Relaxed structures: Fm-3m Pt(111) on P-31m CdAs2O6(10-10)

10 cells of Pt(111) on 3 of CdAs2O6(10-10), with [1-21] along [0001]; the film is strained by +4.5% and +1.2% in the plane and −3.4% along its normal. The learned potential PET-MAD placed the film on the substrate, for up to three pairs of terminations. DFT then relaxed up to 6 Å on each side of the interface, with the rest of the substrate held and the rest of the film rigid, and the same atoms of each slab alone.

The interface (As30Cd15O90Pt60), relaxed in r2SCAN+rVV10:
195
Lattice="0 4.8772 0 -14.5326 0 0 0 0 48" pbc="T T F"
O -10.933 1.444 7.42
O -6.089 1.444 7.42
O -1.245 1.444 7.42
O -13.274 3.412 7.402
O -8.429 3.412 7.402
O -3.585 3.412 7.402
As -12.107 2.431 8.022
As -7.263 2.431 8.022
As -2.419 2.431 8.022
Cd -9.69 0 9.024
Cd -4.846 0 9.024
Cd -0.002 0 9.024
O -12.812 1.437 9.349
O -7.968 1.437 9.349
O -3.124 1.437 9.349
O -11.411 3.436 9.347
O -6.566 3.436 9.347
O -1.722 3.436 9.347
As -12.111 2.437 10.756
As -7.266 2.437 10.756
As -2.422 2.437 10.756
O -10.606 1.403 10.868
O -5.762 1.403 10.868
O -0.917 1.403 10.868
O -13.616 3.471 10.867
O -8.772 3.471 10.867
O -3.928 3.471 10.867
O -13.019 1.42 11.955
O -8.175 1.42 11.955
O -3.33 1.42 11.955
O -11.201 3.456 11.952
O -6.357 3.456 11.952
O -1.513 3.456 11.952
As -9.689 2.437 12.092
As -4.844 2.437 12.092
As 0 2.437 12.092
Cd -12.111 0 13.494
Cd -7.266 0 13.494
Cd -2.422 0 13.494
O -10.291 1.415 13.494
O -5.447 1.415 13.494
O -0.602 1.415 13.494
O -13.93 3.462 13.494
O -9.086 3.462 13.494
O -4.242 3.462 13.494
As -9.688 2.439 14.893
As -4.844 2.439 14.893
As 0 2.439 14.893
O -13.02 1.415 15.07
O -8.176 1.415 15.07
O -3.332 1.415 15.07
O -11.201 3.462 15.07
O -6.356 3.462 15.07
O -1.512 3.462 15.07
O -10.598 1.415 16.114
O -5.754 1.415 16.114
O -0.91 1.415 16.114
O -13.623 3.462 16.114
O -8.778 3.462 16.114
O -3.934 3.462 16.114
As -12.111 2.439 16.291
As -7.266 2.439 16.291
As -2.422 2.439 16.291
Cd -9.688 0 17.69
Cd -4.844 0 17.69
Cd 0 0 17.69
O -12.713 1.415 17.69
O -7.869 1.415 17.69
O -3.025 1.415 17.69
O -11.508 3.462 17.69
O -6.664 3.462 17.69
O -1.82 3.462 17.69
As -12.111 2.439 19.088
As -7.266 2.439 19.088
As -2.422 2.439 19.088
O -10.598 1.415 19.266
O -5.754 1.415 19.266
O -0.91 1.415 19.266
O -13.623 3.462 19.266
O -8.778 3.462 19.266
O -3.934 3.462 19.266
O -13.02 1.415 20.309
O -8.176 1.415 20.309
O -3.332 1.415 20.309
O -11.201 3.462 20.309
O -6.356 3.462 20.309
O -1.512 3.462 20.309
As -9.688 2.439 20.486
As -4.844 2.439 20.486
As 0 2.439 20.486
Cd -12.111 0 21.885
Cd -7.266 0 21.885
Cd -2.422 0 21.885
O -10.291 1.415 21.885
O -5.447 1.415 21.885
O -0.602 1.415 21.885
O -13.93 3.462 21.885
O -9.086 3.462 21.885
O -4.242 3.462 21.885
As -4.822 2.43 23.276
As -0.004 2.434 23.303
As -9.711 2.451 23.265
O -8.184 1.43 23.407
O -6.339 3.467 23.415
O -13.031 1.402 23.483
O -3.323 1.409 23.474
O -11.22 3.456 23.471
O -1.508 3.463 23.495
O -8.756 3.511 24.422
O -10.593 1.404 24.471
O -5.781 1.406 24.475
O -0.923 1.409 24.538
O -13.613 3.439 24.549
O -3.937 3.461 24.498
As -7.273 2.453 24.578
As -12.108 2.409 24.713
As -2.426 2.441 24.72
O -8.021 1.527 25.969
O -6.587 3.448 25.992
Cd -9.705 4.851 26.001
Cd -4.846 0.028 26.072
O -12.642 1.363 26.133
O -3.116 1.421 26.092
O -11.41 3.397 26.094
Cd -14.522 4.85 26.146
O -1.862 3.443 26.155
As -7.346 2.524 27.299
As -11.953 2.379 27.528
As -2.549 2.419 27.539
O -6.189 1.2 27.616
O -1.035 1.314 27.645
O -10.354 1.389 27.587
O -13.501 3.417 27.633
O -4.178 3.368 27.582
O -8.664 3.664 27.616
Pt -9.708 1.211 29.524
Pt -7.644 3.331 29.532
Pt -6.189 0.959 29.619
Pt -3.418 1.123 29.625
Pt -0.661 1.101 29.61
Pt -12.469 1.179 29.632
Pt -4.736 3.539 29.557
Pt -13.82 3.61 29.608
Pt -11.066 3.642 29.607
Pt -2.021 3.557 29.66
Pt -7.945 0.324 31.605
Pt -9.331 2.771 31.739
Pt -6.413 2.753 31.741
Pt -13.72 0.254 31.839
Pt -10.794 0.31 31.843
Pt -4.953 0.253 31.825
Pt -2.042 0.246 31.898
Pt -12.231 2.727 31.918
Pt -3.498 2.694 31.931
Pt -0.567 2.694 31.874
Pt -13.66 1.893 34.042
Pt -10.713 1.949 34.029
Pt -7.865 1.916 33.962
Pt -5.039 1.931 34.002
Pt -0.589 4.336 34.048
Pt -12.195 4.386 34.037
Pt -9.271 4.373 33.97
Pt -6.463 4.367 33.972
Pt -3.552 4.392 34.04
Pt -2.049 1.926 34.052
Pt -12.221 1.14 36.182
Pt -9.314 1.14 36.182
Pt -6.408 1.14 36.182
Pt -3.501 1.14 36.182
Pt -0.595 1.14 36.182
Pt -13.674 3.578 36.182
Pt -10.768 3.578 36.182
Pt -7.861 3.578 36.182
Pt -4.955 3.578 36.182
Pt -2.048 3.578 36.182
Pt -13.673 0.349 38.352
Pt -10.766 0.349 38.352
Pt -7.86 0.349 38.352
Pt -4.953 0.349 38.352
Pt -2.047 0.349 38.352
Pt -12.22 2.788 38.352
Pt -9.313 2.788 38.352
Pt -6.407 2.788 38.352
Pt -3.5 2.788 38.352
Pt -0.594 2.788 38.352
Pt -13.67 2 40.559
Pt -10.764 2 40.559
Pt -7.857 2 40.559
Pt -4.951 2 40.559
Pt -2.044 2 40.559
Pt -12.217 4.439 40.559
Pt -9.31 4.439 40.559
Pt -6.404 4.439 40.559
Pt -3.497 4.439 40.559
Pt -0.591 4.439 40.559

The strained slab of Fm-3m Pt(111) alone (Pt60), relaxed in r2SCAN+rVV10:
60
Lattice="0 4.8772 0 -14.5326 0 0 0 0 24" pbc="T T F"
Pt -12.258 1.049 6.571
Pt -9.349 1.049 6.57
Pt -6.446 1.049 6.569
Pt -3.541 1.049 6.57
Pt -0.634 1.049 6.57
Pt -13.712 3.488 6.571
Pt -10.803 3.488 6.57
Pt -7.897 3.487 6.569
Pt -4.994 3.487 6.569
Pt -2.088 3.488 6.57
Pt -13.715 0.274 8.773
Pt -10.807 0.274 8.773
Pt -7.901 0.271 8.774
Pt -4.996 0.271 8.773
Pt -2.09 0.274 8.774
Pt -12.261 2.712 8.773
Pt -9.354 2.711 8.774
Pt -6.448 2.709 8.774
Pt -3.543 2.711 8.774
Pt -0.636 2.712 8.773
Pt -13.716 1.929 10.931
Pt -10.81 1.928 10.931
Pt -7.904 1.927 10.932
Pt -4.996 1.927 10.932
Pt -2.09 1.929 10.931
Pt -12.263 4.367 10.931
Pt -9.357 4.367 10.932
Pt -6.45 4.365 10.932
Pt -3.543 4.366 10.931
Pt -0.637 4.367 10.931
Pt -12.263 1.135 13.088
Pt -9.357 1.135 13.088
Pt -6.45 1.135 13.088
Pt -3.544 1.135 13.088
Pt -0.637 1.135 13.088
Pt -13.717 3.574 13.088
Pt -10.81 3.574 13.088
Pt -7.904 3.574 13.088
Pt -4.997 3.574 13.088
Pt -2.091 3.574 13.088
Pt -13.715 0.345 15.257
Pt -10.809 0.345 15.257
Pt -7.902 0.345 15.257
Pt -4.996 0.345 15.257
Pt -2.089 0.345 15.257
Pt -12.262 2.784 15.257
Pt -9.356 2.784 15.257
Pt -6.449 2.784 15.257
Pt -3.542 2.784 15.257
Pt -0.636 2.784 15.257
Pt -13.713 1.996 17.464
Pt -10.806 1.996 17.464
Pt -7.9 1.996 17.464
Pt -4.993 1.996 17.464
Pt -2.087 1.996 17.464
Pt -12.259 4.434 17.464
Pt -9.353 4.434 17.464
Pt -6.446 4.434 17.464
Pt -3.54 4.434 17.464
Pt -0.633 4.434 17.464
